Relaxed crystal structures

Ca2TlN (Cmcm), relaxed in r2SCAN+rVV10:
{"group": "Cmcm", "cell": {"a": 3.479, "b": 20.136, "c": 4.979}, "sites": [["Ca", "4c", 0, 0.121, 0.25], ["Ca", "4c", 0, 0.2812, 0.25], ["Tl", "4c", 0, 0.4573, 0.25], ["N", "4c", 0, 0.6992, 0.25]]}

Zr2TlN (P63/mmc), relaxed in r2SCAN+rVV10:
{"group": "P6_3/mmc", "cell": {"a": 3.308, "c": 14.786}, "sites": [["Zr", "4f", "1/3", "2/3", 0.0831], ["Tl", "2d", "1/3", "2/3", 0.75], ["N", "2a", 0, 0, 0]]}

Cr2GaN (P63/mmc), relaxed in r2SCAN+rVV10:
{"group": "P6_3/mmc", "cell": {"a": 2.87, "c": 12.906}, "sites": [["Cr", "4f", "1/3", "2/3", 0.09], ["Ga", "2d", "1/3", "2/3", 0.75], ["N", "2a", 0, 0, 0]]}

Zr2ZnN (P63/mmc), relaxed in r2SCAN+rVV10:
{"group": "P6_3/mmc", "cell": {"a": 3.273, "c": 13.923}, "sites": [["Zr", "4f", "1/3", "2/3", 0.0889], ["Zn", "2d", "1/3", "2/3", 0.75], ["N", "2a", 0, 0, 0]]}

Zr2ZnN (Cmcm), relaxed in r2SCAN+rVV10:
{"group": "Cmcm", "cell": {"a": 3.272, "b": 17.069, "c": 4.43}, "sites": [["Zr", "4c", 0, 0.1056, 0.25], ["Zr", "4c", 0, 0.2904, 0.25], ["Zn", "4c", 0, 0.4609, 0.25], ["N", "4c", 0, 0.6974, 0.25]]}

MgZr2N (P63/mmc), relaxed in r2SCAN+rVV10:
{"group": "P6_3/mmc", "cell": {"a": 3.296, "c": 15.319}, "sites": [["Zr", "4f", "1/3", "2/3", 0.0793], ["Mg", "2d", "1/3", "2/3", 0.75], ["N", "2a", 0, 0, 0]]}

Zr2MnN (Cmcm), relaxed in r2SCAN+rVV10:
{"group": "Cmcm", "cell": {"a": 3.195, "b": 17.407, "c": 4.577}, "sites": [["Zr", "4c", 0, 0.1071, 0.25], ["Zr", "4c", 0, 0.2902, 0.25], ["Mn", "4c", 0, 0.4603, 0.25], ["N", "4c", 0, 0.7005, 0.25]]}

MgNb2N (P63/mmc), relaxed in r2SCAN+rVV10:
{"group": "P6_3/mmc", "cell": {"a": 3.114, "c": 14.687}, "sites": [["Nb", "4f", "1/3", "2/3", 0.0811], ["Mg", "2d", "1/3", "2/3", 0.75], ["N", "2a", 0, 0, 0]]}

Nb2N (P-3m1), relaxed in r2SCAN+rVV10:
{"group": "P-3m1", "cell": {"a": 3.118, "c": 4.846}, "sites": [["Nb", "2d", "1/3", "2/3", 0.2489], ["N", "1a", 0, 0, 0]]}

ZrMn2N (P4/nmm), relaxed in r2SCAN+rVV10:
{"group": "P4/nmm", "origin": 2, "cell": {"a": 3.22, "c": 10.176}, "sites": [["Zr", "2c", 0.25, 0.25, 0.1114], ["N", "2c", 0.25, 0.25, 0.893], ["Mn", "2c", 0.25, 0.25, 0.6975], ["Mn", "2c", 0.25, 0.25, 0.4257]]}

TiMn2N (P4/nmm), relaxed in r2SCAN+rVV10:
{"group": "P4/nmm", "origin": 2, "cell": {"a": 3.015, "c": 10.116}, "sites": [["Ti", "2c", 0.25, 0.25, 0.0989], ["N", "2c", 0.25, 0.25, 0.898], ["Mn", "2c", 0.25, 0.25, 0.7071], ["Mn", "2c", 0.25, 0.25, 0.4228]]}

MnZrN (P4/nmm), relaxed in r2SCAN+rVV10:
{"group": "P4/nmm", "origin": 2, "cell": {"a": 3.214, "c": 7.428}, "sites": [["Zr", "2c", 0.25, 0.25, 0.1605], ["N", "2c", 0.25, 0.25, 0.8572], ["Mn", "2c", 0.25, 0.25, 0.5833]]}

UMn2N (P4/nmm), relaxed in r2SCAN+rVV10:
{"group": "P4/nmm", "origin": 2, "cell": {"a": 3.393, "c": 10.431}, "sites": [["U", "2c", 0.25, 0.25, 0.1187], ["N", "2c", 0.25, 0.25, 0.8868], ["Mn", "2c", 0.25, 0.25, 0.6906], ["Mn", "2c", 0.25, 0.25, 0.4311]]}

ZrMn2N (P4/mmm), relaxed in r2SCAN+rVV10:
{"group": "P4/mmm", "cell": {"a": 3.2, "c": 20.578}, "sites": [["N", "1a", 0, 0, 0], ["Zr", "1c", 0.5, 0.5, 0], ["Mn", "2g", 0, 0, 0.0974], ["Mn", "2h", 0.5, 0.5, 0.157], ["Mn", "2g", 0, 0, 0.2318], ["Mn", "2h", 0.5, 0.5, 0.2942], ["N", "2h", 0.5, 0.5, 0.3919], ["Zr", "2g", 0, 0, 0.3849], ["N", "1b", 0, 0, 0.5], ["Zr", "1d", 0.5, 0.5, 0.5]]}

TiMn2N (P4/mmm), relaxed in r2SCAN+rVV10:
{"group": "P4/mmm", "cell": {"a": 2.996, "c": 20.301}, "sites": [["N", "1a", 0, 0, 0], ["Ti", "1c", 0.5, 0.5, 0], ["Mn", "2g", 0, 0, 0.0947], ["Mn", "2h", 0.5, 0.5, 0.1596], ["Mn", "2g", 0, 0, 0.2374], ["Mn", "2h", 0.5, 0.5, 0.3027], ["N", "2h", 0.5, 0.5, 0.3979], ["Ti", "2g", 0, 0, 0.3956], ["N", "1b", 0, 0, 0.5], ["Ti", "1d", 0.5, 0.5, 0.5]]}

MgZr2N (Cmcm), relaxed in r2SCAN+rVV10:
{"group": "Cmcm", "cell": {"a": 3.281, "b": 18.495, "c": 4.589}, "sites": [["Zr", "4c", 0, 0.1211, 0.25], ["Zr", "4c", 0, 0.288, 0.25], ["Mg", "4c", 0, 0.4586, 0.25], ["N", "4c", 0, 0.7025, 0.25]]}

MgZr2N (P-3m1), relaxed in r2SCAN+rVV10:
{"group": "P-3m1", "cell": {"a": 3.238, "c": 7.834}, "sites": [["Zr", "2d", "1/3", "2/3", 0.1611], ["Mg", "1b", 0, 0, 0.5], ["N", "1a", 0, 0, 0]]}

MgZr2N (R-3m), relaxed in r2SCAN:
{"group": "R-3m", "cell": {"a": 3.292, "c": 23.079}, "sites": [["Zr", "6c", 0, 0, 0.2803], ["Mg", "3b", 0, 0, 0.5], ["N", "3a", 0, 0, 0]]}

MnNi2N (Pbcm), relaxed in r2SCAN+rVV10:
{"group": "Pbcm", "cell": {"a": 9.597, "b": 4.098, "c": 4.059}, "sites": [["Mn", "4d", 0.1173, 0.0086, 0.25], ["N", "4d", 0.1108, 0.5037, 0.25], ["Ni", "4d", 0.307, 0.5504, 0.25], ["Ni", "4d", 0.4374, 0.0563, 0.25]]}
